Relaxed crystal structures

Cs2SnSe3 (Cmcm), relaxed in r2SCAN+rVV10:
{"group": "Cmcm", "cell": {"a": 12.961, "b": 9.539, "c": 7.24}, "sites": [["Cs", "8g", 0.1533, 0.1648, 0.25], ["Sn", "4c", 0, 0.5828, 0.25], ["Se", "4c", 0, 0.8446, 0.25], ["Se", "8e", 0.3618, 0, 0]]}

Rb3Sc3Sn2Se10 (C2/m), relaxed in r2SCAN+rVV10:
{"group": "C2/m", "cell": {"a": 33.421, "b": 3.939, "c": 12.261, "beta": 138.14}, "sites": [["Rb", "2c", 0, 0, 0.5], ["Rb", "4i", 0.1881, 0, 0.4947], ["Sc", "2a", 0, 0, 0], ["Sc", "4i", 0.5955, 0, 0.0002], ["Sn", "4i", 0.2014, 0, 0.013], ["Se", "4i", 0.983, 0, 0.1853], ["Se", "4i", 0.3809, 0, 0.176], ["Se", "4i", 0.7869, 0, 0.1864], ["Se", "4i", 0.5826, 0, 0.1863], ["Se", "4i", 0.1863, 0, 0.1964]]}

Rb2Sc2SnSe5 (P21/m), relaxed in r2SCAN+rVV10:
{"group": "P2_1/m", "cell": {"a": 19.734, "b": 3.971, "c": 12.277, "beta": 140.28}, "sites": [["Rb", "2e", 0.901, 0.25, 0.4997], ["Rb", "2e", 0.365, 0.75, 0.5045], ["Sc", "2e", 0.9263, 0.25, 0.0172], ["Sc", "2e", 0.2544, 0.25, 0.0064], ["Sn", "2e", 0.5611, 0.25, -0.0401], ["Se", "2e", 0.4073, 0.75, 0.2155], ["Se", "2e", 0.2219, 0.25, 0.1739], ["Se", "2e", 0.073, 0.75, 0.2017], ["Se", "2e", 0.8889, 0.25, 0.1969], ["Se", "2e", 0.7024, 0.75, 0.167]]}

Rb2Y2SnSe5 (P21/m), relaxed in r2SCAN+rVV10:
{"group": "P2_1/m", "cell": {"a": 19.319, "b": 4.184, "c": 12.224, "beta": 138.56}, "sites": [["Rb", "2e", 0.9229, 0.25, 0.5254], ["Rb", "2e", 0.3441, 0.75, 0.511], ["Y", "2e", 0.9106, 0.25, 0.0026], ["Y", "2e", 0.2745, 0.25, -0.001], ["Sn", "2e", 0.5873, 0.25, 0.0714], ["Se", "2e", 0.4347, 0.75, 0.1697], ["Se", "2e", 0.2485, 0.25, 0.1942], ["Se", "2e", 0.0644, 0.75, 0.1962], ["Se", "2e", 0.8751, 0.25, 0.1941], ["Se", "2e", 0.7256, 0.75, 0.245]]}

Rb2Sc2SnSe5 (P21/m), relaxed in r2SCAN+rVV10:
{"group": "P2_1/m", "cell": {"a": 18.533, "b": 4.04, "c": 11.854, "beta": 137.1}, "sites": [["Rb", "2e", 0.9269, 0.25, 0.5308], ["Rb", "2e", 0.3476, 0.75, 0.5115], ["Sc", "2e", 0.9122, 0.25, 0.0023], ["Sc", "2e", 0.2684, 0.25, -0.0021], ["Sn", "2e", 0.589, 0.25, 0.0708], ["Se", "2e", 0.4235, 0.75, 0.1657], ["Se", "2e", 0.2404, 0.25, 0.1844], ["Se", "2e", 0.059, 0.75, 0.1855], ["Se", "2e", 0.8723, 0.25, 0.1825], ["Se", "2e", 0.7313, 0.75, 0.2431]]}

Rb2Y2SnSe5 (P21/m), relaxed in r2SCAN+rVV10:
{"group": "P2_1/m", "cell": {"a": 18.994, "b": 4.184, "c": 9.541, "beta": 122.93}, "sites": [["Rb", "2e", 0.1134, 0.25, 0.4974], ["Rb", "2e", 0.3794, 0.75, 0.5191], ["Y", "2e", 0.8992, 0.25, -0.0291], ["Y", "2e", 0.2817, 0.25, 0.0203], ["Sn", "2e", 0.5718, 0.25, 0.0591], ["Se", "2e", 0.414, 0.75, 0.2005], ["Se", "2e", 0.2213, 0.25, 0.2329], ["Se", "2e", 0.0079, 0.75, 0.1806], ["Se", "2e", 0.8275, 0.25, 0.1682], ["Se", "2e", 0.6769, 0.75, 0.2353]]}
